Relaxed structures: amorphous SiO2/HfO2 with an oxide layer of 50% B and 50% Pb

Each slab has the added oxide between SiO2 below and HfO2 above. Learned potentials melted, quenched and relaxed it. DFT then relaxed only its middle, for up to 12 steps.

A slab (B4Hf24O106Pb4Si24), relaxed in r2SCAN:
162
Lattice="10.5 0 0 0 10.5 0 0 0 30" pbc="T T F"
O 2.996 5.014 5.483
O 5.246 6.572 5.824
O 5.366 3.873 5.884
Si 4.455 5.193 6.186
O 0.257 4.085 6.447
O 7.318 8.254 6.418
O 7.016 1.911 6.623
Si 1.819 4.564 6.551
O 10.146 8.079 6.772
Si 5.887 7.631 6.909
O 3.101 0.407 7.004
Si 5.922 2.995 7.144
O 2.465 3.141 7.072
O 1.563 6.036 7.214
O 4.772 8.794 7.161
Si 8.675 8.676 7.256
O 8.685 10.321 7.305
O 2.119 8.527 7.59
Si 8.118 1.306 7.657
Si 0.922 7.451 7.653
Si 3.418 9.474 7.737
Si 3.167 1.871 7.752
O 9.255 2.443 7.768
O 4.248 5.209 7.844
O 4.739 2.2 7.9
Si 10.026 3.853 7.901
O 6.521 4.073 8.235
O 9.201 5.213 8.301
O 6.17 6.789 8.282
O 8.483 7.932 8.682
Si 5.619 5.339 8.754
O 7.323 1.287 9.071
O 0.644 3.569 9.055
O 0.328 7.123 9.146
O 2.486 1.594 9.207
Si 9.276 6.598 9.2
O 3.622 9.763 9.34
Si 2.936 0.412 10.24
O 5.432 5.367 10.396
Si 7.403 0.98 10.644
Si 0.709 3.235 10.604
O 8.676 6.17 10.594
O 0.092 1.746 10.847
O 8.449 10.251 10.849
O 1.653 10.19 10.951
O 2.205 3.372 11.208
O 7.922 2.345 11.336
O 3.7 1.254 11.428
O 10.286 4.26 11.421
O 6.125 0.533 11.563
Si 0.695 0.636 11.846
Si 5.808 5.56 12
Si 8.441 6.732 12.067
O 6.836 6.816 12.216
Si 2.854 2.351 12.293
O 9.129 8.15 12.256
Si 8.756 9.685 12.337
O 6.66 4.277 12.508
Si 7.573 2.99 12.771
O 10.136 10.402 12.788
O 1.625 1.446 12.909
Si 10.053 4.448 13.005
O 4.609 5.79 13.048
O 9.229 5.825 13.137
Si 6.248 0.426 13.223
O 7.572 9.954 13.389
O 3.391 3.186 13.541
O 8.985 3.318 13.515
O 6.76 1.938 13.704
O 0.956 4.408 13.736
O 5.007 10.491 14.092
Si 2.334 4.038 14.547
B 4.389 5.812 14.451
O 3.125 5.4 14.857
Pb 0.502 1.331 15.271
O 5.264 6.193 15.394
Pb 7.768 6.853 15.371
O 1.857 3.113 15.74
O 2.705 0.61 16.108
O 10.166 6.606 16.082
Hf 4.562 10.361 16.134
Pb 0.932 8.56 16.398
O 6.608 0.234 16.456
O 9.084 2.439 16.532
Pb 6.826 2.544 16.568
O 4.111 8.577 16.607
O 9.412 9.475 16.623
O 7.566 5.165 16.867
O 6.798 7.948 17.014
B 10.225 6.42 17.406
Hf 4.992 6.947 17.481
B 9.643 1.73 17.554
O 0.497 1.602 17.652
Hf 2.578 2.018 17.681
Hf 7.787 9.611 17.661
O 4.611 1.148 17.842
O 3.341 3.79 17.844
B 8.317 4.973 17.936
O 9.709 5.272 18.029
O 0.238 7.372 18.233
O 8.779 1.042 18.387
O 3.176 6.75 18.475
O 5.351 5.244 18.76
O 7.985 4.429 19.147
O 5.292 8.1 19.182
O 8.34 8.262 19.223
O 2.79 1.537 19.547
Hf 3.241 4.867 19.479
O 1.309 4.492 19.676
O 6.81 10.334 19.673
O 1.598 8.868 19.812
Hf 4.696 1.276 19.892
O 6.58 2.418 20.098
Hf 9.986 4.646 20.119
Hf 3.398 8.161 20.117
Hf 10.253 8.326 20.075
Hf 8.186 1.219 20.321
Hf 6.228 4.534 20.357
Hf 6.793 8.274 20.515
O 4.39 3.397 20.631
O 9.442 2.847 20.768
O 6.784 6.39 20.829
O 9.829 6.508 20.812
O 4.322 9.94 20.771
O 9.432 10.046 20.806
O 3.917 6.384 20.868
O 2.817 1.244 22.419
O 8.069 1.244 22.408
O 2.819 4.723 22.417
O 8.069 4.722 22.409
O 2.831 8.233 22.414
O 8.082 8.233 22.404
O 0.099 1.235 22.614
O 5.346 1.235 22.613
O 0.099 4.728 22.615
O 5.348 4.728 22.613
O 0.109 8.231 22.605
O 5.357 8.232 22.601
Hf 4.23 2.982 22.904
Hf 9.482 2.981 22.898
Hf 4.243 6.481 22.895
Hf 9.495 6.479 22.891
Hf 4.242 9.982 22.897
Hf 9.495 9.982 22.889
Hf 1.572 1.232 24.005
Hf 6.825 1.234 23.997
Hf 1.574 4.728 24.004
Hf 6.825 4.728 23.997
Hf 1.58 8.23 23.998
Hf 6.832 8.231 23.989
O 0.425 2.981 24.427
O 2.868 2.984 24.386
O 5.677 2.983 24.426
O 8.119 2.983 24.377
O 0.435 6.484 24.422
O 2.877 6.48 24.368
O 5.687 6.486 24.418
O 8.127 6.48 24.36
O 0.435 9.978 24.421
O 2.876 9.984 24.369
O 5.688 9.979 24.419
O 8.127 9.985 24.358

A slab (B4Hf24O106Pb4Si24), relaxed in r2SCAN:
162
Lattice="10.5 0 0 0 10.5 0 0 0 29" pbc="T T F"
O 10.183 8.895 5.099
O 0.717 1.18 5.322
O 10.373 3.712 5.447
O 9.416 6.224 5.37
O 7.665 4.291 5.719
O 4.187 0.811 5.816
Si 0.645 10.102 5.794
O 5.076 3.48 5.862
Si 9.2 7.764 5.865
O 7.568 8.087 5.918
O 2.205 9.547 5.949
O 2.51 2.918 5.998
Si 9.216 4.729 6.023
Si 0.905 2.618 6.124
O 4.89 8.663 6.272
Si 3.995 2.358 6.391
O 5.842 6.102 6.429
Si 6.223 4.49 6.467
Si 3.746 9.859 6.49
Si 6.169 7.696 6.727
O 10.27 10.38 7.127
O 9.73 7.758 7.399
O 0.59 2.769 7.744
O 9.373 4.705 7.654
O 4.166 2.169 8.011
O 6.368 3.982 7.995
Si 9.988 9.17 8.141
O 3.679 10.112 8.11
O 6.127 0.39 8.292
O 6.428 7.874 8.351
Si 10.389 3.931 8.666
Si 4.596 0.791 8.773
O 0.977 9.071 8.761
O 8.571 9.499 8.818
O 8.527 1.501 9.037
Si 7.527 0.227 9.144
O 1.181 4.814 9.127
O 2.654 7.135 9.136
Si 6.476 4.304 9.583
O 7.217 5.739 9.704
Si 6.472 7.175 9.812
Si 1.726 8.255 9.92
Si 1.864 5.97 9.995
O 9.833 3.427 10.077
O 5.014 4.34 10.271
O 4.441 0.831 10.372
Si 8.636 2.373 10.412
O 7.276 3.224 10.477
O 5.026 6.909 10.495
O 0.785 7.059 10.605
O 6.946 0.45 10.668
O 7.31 8.175 10.737
Pb 2.175 2.177 10.87
O 2.865 5.411 11.119
O 2.409 9.134 11.063
Si 4.49 5.548 11.254
Si 5.581 0.489 11.57
O 9.107 1.558 11.709
O 0.409 10.277 12.128
Si 7.075 8.668 12.268
O 5.661 9.543 12.284
O 2.854 0.621 12.545
O 3.085 3.115 12.544
Si 1.921 9.742 12.533
O 8.358 9.589 12.613
Si 9.46 0.275 12.691
O 5.276 1.581 12.702
O 5.062 5.516 12.733
O 6.883 7.406 13.195
Si 3.759 1.861 13.338
Pb 0.546 4.395 13.859
O 2.109 8.922 13.864
Si 5.816 6.376 13.954
O 9.588 0.751 14.191
O 8.981 3.824 14.509
O 6.777 5.403 14.783
O 4.74 7.22 14.753
O 3.584 1.754 14.883
Pb 3.977 9.178 15.328
O 0.911 2.775 15.385
Hf 9.344 2.141 15.622
O 10.449 5.627 15.585
Hf 8.431 5.338 15.904
O 8.408 7.567 15.898
O 7.427 1.86 16.008
Pb 10.209 9.063 16.143
O 4.274 3.898 16.207
Hf 2.627 2.767 16.458
O 1.353 7.098 16.632
B 0.654 5.792 16.83
B 7.38 7.668 16.814
O 9.767 0.751 17.165
O 8.898 3.714 17.166
B 4.885 4.619 17.164
O 6.776 8.809 17.227
O 1.584 4.728 17.251
O 7.079 6.406 17.318
O 2.546 1.001 17.366
B 2.089 7.596 17.627
O 2.89 8.693 17.568
O 4.377 5.784 17.709
Hf 7.053 2.372 17.817
O 6.039 4.147 17.859
O 10.021 5.92 17.898
O 6.062 0.789 18.274
O 9.996 8.804 18.508
O 3.168 3.127 18.602
O 2.005 7.037 18.91
Hf 9.813 3.859 19.03
Hf 2.778 5.02 19.017
Hf 9.848 0.482 19.126
Hf 6.387 9.525 19.078
O 0.643 2.2 19.188
O 8.554 2.249 19.2
Hf 6.195 6.045 19.18
Hf 2.539 1.343 19.271
Hf 9.468 7.145 19.436
O 5.015 7.834 19.426
O 7.609 7.65 19.514
Hf 3.222 8.546 19.64
O 8.219 5.112 19.775
O 4.221 10.287 19.793
O 0.941 4.86 19.925
O 1.297 10.216 19.852
O 8.097 10.219 19.877
O 4.576 5.085 19.996
O 2.817 1.18 21.503
O 6.316 1.177 21.504
O 9.823 1.182 21.505
O 2.815 6.43 21.502
O 6.32 6.426 21.5
O 9.827 6.432 21.503
O 2.813 3.902 21.7
O 6.316 3.9 21.697
O 9.817 3.903 21.696
O 6.317 9.15 21.697
O 2.818 9.153 21.703
O 9.819 9.153 21.702
Hf 1.066 5.019 21.986
Hf 4.564 5.014 21.982
Hf 8.065 5.015 21.984
Hf 1.068 10.268 21.989
Hf 4.566 10.266 21.988
Hf 8.066 10.264 21.989
Hf 2.813 2.429 23.089
Hf 6.314 2.428 23.088
Hf 9.816 2.431 23.089
Hf 2.817 7.678 23.088
Hf 6.317 7.676 23.086
Hf 9.82 7.681 23.09
O 1.067 1.138 23.462
O 4.565 1.133 23.462
O 8.062 1.133 23.46
O 1.063 3.58 23.515
O 4.565 3.574 23.51
O 8.065 3.575 23.511
O 1.067 6.386 23.462
O 4.568 6.381 23.455
O 8.068 6.383 23.455
O 1.069 8.828 23.519
O 4.569 8.823 23.513
O 8.065 8.825 23.514

A slab (B4Hf24O106Pb4Si24), relaxed in r2SCAN:
162
Lattice="10.5 0 0 0 10.5 0 0 0 29" pbc="T T F"
O 1.71 0.561 5.111
O 2.025 3.406 5.238
O 8.828 3.955 5.549
O 2.77 6.049 5.5
O 9.518 6.581 5.49
O 4.935 7.755 5.613
O 2.35 8.626 5.618
O 10.242 9.147 5.584
Si 1.447 2 5.831
O 10.325 1.927 5.954
Si 1.227 9.735 5.954
O 7.623 1.511 6.059
Si 3.375 7.465 6.069
Si 2.111 4.739 6.214
O 7.717 8.217 6.165
Si 8.882 2.516 6.326
Si 9.522 5.212 6.333
Si 9.323 7.994 6.272
Si 6.15 8.318 6.585
O 0.576 4.932 6.713
O 5.924 9.937 6.677
Si 6.875 0.625 7.225
O 2.175 1.933 7.289
O 3.033 4.495 7.51
O 1.116 10.161 7.543
O 8.635 5.38 7.7
O 3.365 7.484 7.694
O 9.944 7.774 7.779
O 8.842 2.826 7.924
O 5.944 7.46 7.965
O 8.086 10.448 8.07
O 5.98 1.523 8.217
Si 1.67 0.915 8.441
Si 8.258 4.146 8.676
Si 4.543 7.228 8.783
O 6.67 3.954 8.899
Si 3.3 4.479 9.081
Si 5.713 2.691 9.317
Si 10.345 7.999 9.321
O 0.716 1.772 9.408
O 4.171 3.156 9.369
O 4.29 5.744 9.378
O 2.726 0.188 9.484
O 1.315 8.58 9.673
Si 8.134 10.117 9.668
O 1.89 4.636 9.877
O 9.082 4.226 10.034
O 10.454 6.534 9.977
O 9.293 9.04 9.966
O 6.719 9.419 10.021
O 4.547 7.988 10.31
O 8.312 0.981 10.534
Si 1.964 9.733 10.59
O 6.072 2.213 10.821
Si 1.024 5.661 10.815
Si 1.033 1.726 11.028
Si 6.079 8.481 11.173
O 0.884 0.125 11.384
Si 9.497 3.77 11.515
O 2.171 6.591 11.471
O 6.851 7.165 11.523
Si 7.433 1.835 11.629
O 2.398 2.286 11.598
O 10.282 2.405 11.755
Si 3.405 7.573 11.763
O 2.837 9.083 11.781
O 0.081 4.924 11.941
O 8.058 3.292 12.144
O 5.55 9.492 12.31
Pb 5.949 5.391 12.659
O 7.189 0.924 12.905
O 4.354 7.074 12.884
Si 6.067 10.426 13.543
Pb 2.527 1.564 13.737
O 4.888 0.902 14.104
O 3.793 3.359 14.605
O 7.093 5.533 14.576
O 6.685 9.534 14.714
O 9.193 1.022 15.159
O 6.875 3.184 15.225
B 7.476 4.462 15.259
O 3.232 5.602 15.341
B 10.094 0.003 15.394
O 0.925 0.195 15.45
B 3.803 4.424 15.514
O 9.54 9.235 15.684
Hf 4.999 2.085 15.817
Pb 0.464 7.317 15.754
Pb 4.229 7.537 15.887
O 8.608 4.405 16.137
O 2.247 8.564 16.354
Hf 8.293 2.255 16.487
Hf 7.659 9.738 16.457
O 3.528 1.065 16.593
O 6.573 1.07 16.628
O 4.607 4.045 16.65
Hf 2.015 10.408 17.21
O 8.77 0.527 17.644
O 9.894 6.684 17.701
O 6.855 8.52 17.682
O 0.762 1.518 17.825
O 3.75 6.756 17.963
O 7.768 3.127 18.24
Hf 8.643 5.09 18.198
O 6.725 5.865 18.27
Hf 4.548 4.903 18.595
O 0.75 9.21 18.603
O 3.445 9.805 18.8
O 2.819 3.953 18.86
O 10.201 4.056 18.906
Hf 9.947 0.202 19.261
Hf 1.226 2.896 19.252
B 4.66 10.09 19.417
Hf 6.858 7.557 19.456
Hf 10.3 7.583 19.497
Hf 3.389 7.78 19.606
O 8.82 8.962 19.63
O 5.182 0.816 19.736
Hf 6.722 2.154 19.674
O 5.551 3.663 19.69
O 5.261 8.936 19.843
O 8.595 6.344 19.98
O 1.63 6.832 20.03
O 4.959 6.444 20.101
O 1.212 1.066 20.151
O 8.488 1.244 20.171
O 3.295 2.417 21.741
O 6.796 2.425 21.746
O 10.289 2.421 21.735
O 3.304 7.666 21.736
O 6.811 7.673 21.74
O 10.294 7.667 21.731
O 3.301 5.139 21.937
O 6.8 5.145 21.943
O 10.299 5.139 21.933
O 3.303 10.39 21.928
O 6.801 10.394 21.936
O 10.297 10.394 21.925
Hf 1.548 1.006 22.214
Hf 5.051 1.009 22.227
Hf 8.549 1.013 22.22
Hf 1.55 6.252 22.218
Hf 5.051 6.257 22.225
Hf 8.553 6.26 22.222
Hf 3.296 3.668 23.328
Hf 6.798 3.675 23.333
Hf 10.296 3.669 23.325
Hf 3.302 8.92 23.319
Hf 6.806 8.922 23.325
Hf 10.301 8.921 23.315
O 1.541 2.372 23.689
O 5.043 2.375 23.702
O 8.549 2.379 23.698
O 1.55 7.624 23.684
O 5.056 7.625 23.695
O 8.56 7.629 23.697
O 1.551 10.066 23.739
O 5.051 10.066 23.749
O 8.553 10.072 23.747
O 1.548 4.815 23.752
O 5.045 4.818 23.757
O 8.55 4.823 23.753

A slab (B4Hf24O106Pb4Si24), relaxed in r2SCAN:
162
Lattice="10.5 0 0 0 10.5 0 0 0 29" pbc="T T F"
O 8.546 9.016 5.057
O 9.991 1.163 5.254
O 8.214 6.169 5.287
O 1.482 3.083 5.683
O 9.409 3.753 5.7
Si 7.879 7.685 5.821
Si 9.007 10.452 5.809
O 6.736 4.058 5.883
O 7.59 0.715 6.026
Si 10.462 2.546 6.043
O 2.165 5.665 5.966
O 6.249 7.796 5.976
Si 8.198 4.75 6.13
O 4.088 3.887 6.303
O 3.49 7.952 6.27
Si 2.477 4.132 6.451
O 5.176 10.099 6.492
Si 4.969 8.501 6.714
Si 5.566 3.624 6.932
Si 2.273 7.023 6.864
O 0.841 7.789 6.914
Si 6.334 0.602 7.044
O 9.816 9.944 7.134
O 5.664 2.043 7.244
O 8.616 7.689 7.259
O 10.492 2.224 7.626
Si 10.016 8.405 7.635
O 8.33 4.993 7.747
O 2.137 4.033 8.036
O 5.89 4.426 8.331
O 4.992 8.235 8.303
O 6.987 0.029 8.409
O 2.608 6.528 8.389
Si 7.31 4.896 9.011
Si 0.028 1.612 9.092
O 10.343 7.753 9.103
O 0.815 0.214 9.215
Si 2.273 5.177 9.216
O 8.988 1.469 9.53
O 2.771 9.213 9.453
Si 7.954 0.256 9.684
Si 4.248 8.602 9.702
O 8.747 9.398 9.787
O 7.173 6.269 9.86
O 0.86 2.563 10.097
O 7.871 3.812 10.078
O 0.898 5.142 10.133
O 3.455 4.776 10.221
Pb 3.488 1.957 10.365
Si 1.647 9.942 10.399
Si 9.751 8.36 10.471
O 5.097 9.705 10.559
O 4.069 7.363 10.683
O 7.259 0.441 11.109
Si 0.794 3.83 11.125
O 0.559 8.993 11.193
Si 7.495 6.585 11.438
O 2.338 0.405 11.454
O 8.82 7.534 11.495
Si 8.255 3.822 11.667
B 3.475 4.545 11.68
O 4.646 3.653 11.845
Si 5.892 10.429 11.769
O 9.865 3.624 11.878
O 2.185 3.76 11.976
O 5.086 1.297 12.084
O 7.94 5.28 12.248
Si 4.504 7.003 12.197
O 6.142 7.06 12.159
O 7.22 2.837 12.427
O 3.67 5.674 12.524
Si 5.616 2.725 12.725
O 6.126 9.682 13.165
O 4.086 8.098 13.32
Si 4.97 9.19 14.246
Pb 1.667 9.497 14.214
O 5.328 2.732 14.282
O 3.913 10.389 14.526
O 1.496 0.73 15.482
B 6.012 2.513 15.463
O 7.224 3.143 15.636
O 5.454 8.505 15.591
Pb 3.737 7.041 16.196
O 2.462 8.883 16.253
O 5.475 1.716 16.403
Hf 3.314 0.472 16.495
Pb 10.26 1.558 16.604
B 7.539 3.786 16.831
O 2.853 2.351 16.986
O 7.295 5.08 16.997
O 0.893 3.82 17.28
B 2.215 3.431 17.421
O 8.015 3.006 17.893
O 10.108 10.244 17.936
O 4.825 0.02 18.089
O 2.276 0.014 18.228
O 2.904 4.338 18.219
O 10.365 7.12 18.225
O 4.994 7.214 18.167
O 7.439 0.08 18.314
O 2.351 7.132 18.261
Hf 6.179 1.718 18.444
O 7.508 7.327 18.413
O 5.518 3.677 18.534
Hf 1.01 8.884 18.506
Hf 1.09 5.495 18.606
Hf 6.245 5.609 18.652
Hf 6.22 8.932 18.694
Hf 8.967 0.105 19.708
O 10.003 1.875 19.672
O 9.963 5.133 19.713
Hf 3.491 0.21 19.824
Hf 8.862 3.409 19.846
Hf 8.95 7.13 19.762
Hf 3.874 3.566 19.892
Hf 3.629 7.184 19.859
O 4.873 1.745 19.964
O 10.069 8.879 20.03
O 4.735 5.49 20.108
O 4.784 8.915 20.091
O 7.463 1.913 20.238
O 7.514 5.377 20.203
O 2.219 8.899 20.236
O 2.446 2.004 20.27
O 2.142 5.528 20.316
O 7.521 8.951 20.294
O 3.415 0.161 21.923
O 8.667 0.163 21.931
O 3.413 3.665 21.924
O 8.664 3.666 21.931
O 3.416 7.163 21.923
O 8.666 7.162 21.93
O 0.887 0.168 22.122
O 6.139 0.17 22.122
O 0.885 3.667 22.12
O 6.138 3.669 22.123
O 0.888 7.167 22.122
O 6.14 7.169 22.124
Hf 2.001 1.919 22.407
Hf 7.253 1.919 22.414
Hf 2.002 5.417 22.408
Hf 7.254 5.418 22.416
Hf 2.003 8.917 22.408
Hf 7.255 8.919 22.415
Hf 4.666 0.167 23.508
Hf 9.919 0.167 23.515
Hf 4.666 3.667 23.509
Hf 9.919 3.667 23.514
Hf 4.666 7.167 23.509
Hf 9.919 7.167 23.514
O 0.565 1.919 23.936
O 3.372 1.916 23.878
O 5.812 1.918 23.936
O 8.623 1.919 23.887
O 0.566 5.416 23.934
O 3.373 5.419 23.879
O 5.813 5.417 23.937
O 8.624 5.419 23.89
O 0.565 8.919 23.934
O 3.373 8.915 23.881
O 5.813 8.92 23.936
O 8.625 8.915 23.889

A slab (B4Hf24O106Pb4Si24), relaxed in r2SCAN:
162
Lattice="10.5 0 0 0 10.5 0 0 0 29" pbc="T T F"
O 1.194 2.421 5.105
O 9.444 0.815 5.464
O 3.773 2.955 5.53
O 1.853 4.984 5.487
O 1.628 7.661 5.583
O 5.391 8.342 5.739
Si 2.246 3.444 5.823
O 3.962 6.274 5.809
O 7.312 9.922 5.763
O 5.031 0.62 5.879
Si 0.433 1.247 5.927
O 1.341 10.381 5.884
O 9.752 8.802 6.053
Si 2.404 6.354 6.178
O 6.418 5.698 6.31
Si 0.856 8.887 6.321
Si 8.786 10.09 6.316
Si 4.861 2.137 6.437
O 6.269 3.005 6.449
Si 5.823 9.786 6.352
Si 5.295 6.881 6.452
Si 6.443 4.4 7.302
O 0.125 1.775 7.43
O 2.088 3.343 7.421
O 2.34 6.485 7.807
O 1.108 8.76 7.919
O 8.699 10.322 7.932
O 4.353 1.982 7.988
O 5.719 9.681 7.981
O 5.27 7.155 8.054
O 5.158 4.375 8.297
O 7.704 4.504 8.333
Si 0.986 2.712 8.41
Si 1.553 7.498 8.82
Si 5.941 8.342 8.91
Si 4.526 3.144 9.105
O 0.121 3.906 9.057
O 7.512 8.373 9.283
O 0.334 6.626 9.387
Si 8.304 9.818 9.4
O 1.684 1.74 9.553
O 7.331 0.497 9.893
Si 7.597 4.588 9.985
Si 10.445 5.202 10.027
O 2.513 7.997 10.007
O 5.425 2.337 10.127
O 3.476 3.828 10.152
O 5.111 8.409 10.314
O 9.517 9.62 10.427
O 8.924 5.347 10.487
O 7.745 3.094 10.634
O 6.334 5.384 10.569
Si 6.806 1.773 10.682
O 3.464 10.414 10.677
Si 2.221 0.967 10.896
Si 3.625 8.801 10.87
O 0.798 4.944 11.375
O 9.629 1.511 11.626
O 1.179 10.468 11.591
Si 10.049 10.468 11.729
Si 3.452 3.575 11.77
O 2.682 2.158 11.961
O 6.327 1.235 12.096
B 1.67 5.638 12.173
O 2.864 4.978 12.386
Pb 5.622 6.142 12.414
O 3.636 8.147 12.382
O 4.854 3.634 12.666
O 1.416 6.845 12.709
O 9.582 9.791 13.104
Pb 9.704 3.049 13.151
Si 6.58 1.003 13.639
Si 2.507 7.744 13.608
O 6.887 9.958 13.938
O 7.941 1.762 14.081
Si 5.108 3.321 14.308
O 2.029 9.075 14.281
O 5.353 1.722 14.45
O 6.469 4.231 14.591
O 3.114 6.689 14.697
Hf 8.93 0.067 14.811
O 8.401 5.578 14.843
O 10.271 1.637 15.074
O 3.868 3.784 15.149
O 1.115 4.059 15.126
B 7.669 4.46 15.251
Pb 1.769 0.396 15.636
B 8.7 6.693 15.622
O 9.949 7.223 15.675
Pb 5.907 8.705 15.668
O 10.354 9.577 15.915
Hf 2.677 5.17 15.984
O 8.251 3.642 16.179
O 7.67 7.232 16.349
O 7.635 10.143 16.337
B -0.001 8.307 16.398
Hf 10.472 3.355 16.535
O 3.961 5.418 17.411
O 1.116 4.895 17.497
O 0.675 8.12 17.545
O 0.824 1.889 17.561
O 6.173 1.683 17.924
O 6.041 8.677 17.998
O 6.667 5.141 18.153
Hf 7.482 3.254 18.318
Hf 7.382 10.433 18.305
O 9.466 3.735 18.518
Hf 7.527 7.051 18.456
O 8.679 1.378 18.779
O 8.611 8.903 18.852
O 9.29 6.473 19.088
Hf 4.766 5.293 19.225
O 3.818 10.491 19.231
Hf 0.327 5.126 19.35
Hf 0.078 1.684 19.403
O 3.982 3.428 19.382
Hf 10.497 8.429 19.426
O 3.803 7.047 19.487
Hf 4.862 1.694 19.552
Hf 4.739 8.739 19.606
O 0.733 10.32 19.834
O 6.545 3.211 20.021
O 1.061 3.34 20.034
O 1.139 6.87 20.016
O 6.315 6.967 20
O 6.292 10.395 20.021
O 5.125 1.62 21.631
O 10.375 1.621 21.629
O 5.124 5.123 21.63
O 10.374 5.123 21.628
O 5.124 8.621 21.628
O 10.374 8.623 21.628
O 2.403 1.614 21.826
O 7.652 1.616 21.826
O 2.402 5.113 21.825
O 7.653 5.114 21.827
O 2.402 8.614 21.825
O 7.652 8.614 21.825
Hf 1.29 3.364 22.113
Hf 6.54 3.366 22.115
Hf 1.29 6.864 22.111
Hf 6.54 6.864 22.114
Hf 1.289 10.364 22.114
Hf 6.539 10.364 22.113
Hf 3.875 1.613 23.215
Hf 9.126 1.615 23.215
Hf 3.875 5.114 23.215
Hf 9.126 5.114 23.213
Hf 3.876 8.613 23.213
Hf 9.126 8.614 23.214
O 2.729 3.363 23.64
O 5.17 3.368 23.586
O 7.98 3.364 23.642
O 10.421 3.37 23.584
O 2.73 6.863 23.638
O 5.171 6.869 23.587
O 7.981 6.864 23.639
O 10.421 6.869 23.584
O 2.73 10.363 23.64
O 5.171 10.366 23.586
O 7.98 10.364 23.638
O 10.421 10.369 23.587

A slab (B4Hf24O106Pb4Si24), relaxed in r2SCAN:
162
Lattice="10.5 0 0 0 10.5 0 0 0 29" pbc="T T F"
O 4.05 3.231 5.135
O 6.595 4.036 5.208
O 1.349 4.02 5.388
O 7.47 6.649 5.399
O 6.12 1.372 5.545
O 3.249 5.728 5.618
O 5.039 7.69 5.553
Si 5.555 2.891 5.72
O 9.084 4.483 5.807
O 6.96 9.418 5.755
Si 2.902 4.169 5.868
Si 7.578 5.099 5.972
Si 6.583 7.89 6.035
O 8.576 0.774 6.227
Si 0.034 3.964 6.372
Si 3.808 7.034 6.382
Si 7.029 0.372 6.481
O 2.605 8.134 6.492
O 0.534 10.145 6.724
O 0.008 2.388 6.76
Si 9.966 0.881 7.037
O 5.448 2.96 7.327
Si 1.488 8.949 7.378
O 2.979 3.756 7.459
O 6.995 5.216 7.508
O 0.316 5.029 7.564
O 6.71 7.757 7.659
O 4.504 6.445 7.756
O 0.514 7.755 7.934
O 6.599 0.377 8.106
Si 6.077 6.374 8.226
Si 4.164 3.02 8.283
O 2.411 9.719 8.463
O 9.461 0.794 8.566
Si 0.559 6.25 8.575
O 3.743 1.508 8.692
O 2.058 5.89 9.127
Si 3.358 0.114 9.403
O 4.781 9.836 9.469
Si 6.163 0.133 9.601
O 4.537 3.698 9.717
O 10.031 6.279 9.839
O 6.076 6.548 9.852
Si 10.095 0.897 10.089
O 0.592 2.125 10.128
O 6.106 1.632 10.195
Si 2.379 6.329 10.635
O 2.107 7.942 10.584
O 0.304 9.992 10.646
O 7.1 9.851 10.698
Si 5.597 3.035 10.783
O 2.845 0.39 10.892
O 3.854 5.971 11.146
O 8.917 1.126 11.215
O 6.743 4.043 11.158
Si 5.21 6.859 11.172
Si 10.266 6.278 11.467
O 4.661 8.385 11.462
Si 1.093 8.855 11.463
O 1.297 5.634 11.637
Pb 2.058 2.406 11.666
Si 7.838 0.157 11.91
O 10.466 7.821 12.02
O 4.769 2.545 12.154
O 9.176 5.535 12.304
O 6.022 6.535 12.56
Si 3.842 9.063 12.667
O 6.805 1.032 12.833
O 2.168 9.17 12.753
O 8.562 9.672 12.984
Pb 7.55 4.455 13.105
O 4.337 0.049 13.152
Si 5.276 1.386 13.176
O 4.244 8.07 13.932
Si 5.714 7.318 14.01
B 8.112 8.859 13.976
O 1.274 1.583 14.146
O 6.783 8.545 14.069
O 5.037 2.026 14.656
O 8.986 8.38 14.925
Pb 2.322 10.314 15.036
O 5.858 6.223 15.132
O 0.315 3.492 15.205
B 0.94 2.272 15.264
O 9.509 5.477 15.407
B 0.115 4.731 15.708
B 5.793 1.999 15.808
O 6.911 1.24 15.938
Hf 9.972 7.297 16.15
O 1.126 8.399 16.432
O 1.221 1.675 16.497
O 1.011 5.425 16.529
Pb 6.626 5.156 16.923
O 5.443 2.707 16.953
O 8.782 7.278 17.787
Hf 6.95 1.495 17.939
O 8.169 3.1 17.956
O 3.233 6.828 18.047
O 5.984 7.105 18.026
O 5.82 10.161 18.049
O 3.154 10.372 17.978
O 8.364 10.361 18.076
Hf 2.06 8.585 18.213
O 2.676 3.377 18.281
Hf 1.8 1.433 18.391
Hf 1.868 5.295 18.39
Hf 7.07 8.673 18.499
O 0.777 10.037 18.861
O 0.852 7.162 19.039
O 0.065 4.824 19.157
O 5.394 4.916 19.303
O 0.113 1.9 19.358
O 5.494 1.746 19.486
Hf 9.539 0.068 19.639
Hf 4.268 3.353 19.62
Hf 9.188 3.378 19.571
Hf 9.524 6.668 19.625
Hf 4.623 6.811 19.56
Hf 4.5 10.345 19.6
O 3.17 8.636 20.027
O 5.74 8.616 20.037
O 3.018 1.496 20.102
O 8.189 1.579 20.131
O 3.003 5.176 20.137
O 8.247 5.166 20.118
O 8.555 8.583 20.054
O 9.488 3.358 21.748
O 4.236 6.854 21.747
O 9.485 6.856 21.742
O 9.489 10.361 21.746
O 4.238 3.356 21.754
O 4.241 10.36 21.753
O 1.708 3.357 21.948
O 6.957 3.355 21.946
O 1.705 6.857 21.937
O 6.956 6.856 21.936
O 1.711 10.359 21.947
O 6.958 10.355 21.944
Hf 2.825 1.609 22.238
Hf 8.074 1.606 22.231
Hf 2.822 5.109 22.231
Hf 8.072 5.106 22.225
Hf 2.822 8.606 22.229
Hf 8.072 8.606 22.223
Hf 0.233 3.357 23.337
Hf 5.486 3.355 23.339
Hf 0.233 6.856 23.329
Hf 5.485 6.854 23.331
Hf 0.235 10.356 23.334
Hf 5.486 10.354 23.338
O 4.188 1.609 23.717
O 9.436 1.609 23.708
O 4.186 5.109 23.709
O 9.435 5.112 23.704
O 4.188 8.605 23.704
O 9.437 8.607 23.699
O 1.379 1.607 23.761
O 6.63 1.603 23.757
O 1.377 5.109 23.755
O 6.63 5.107 23.753
O 1.38 8.604 23.753
O 6.631 8.602 23.753
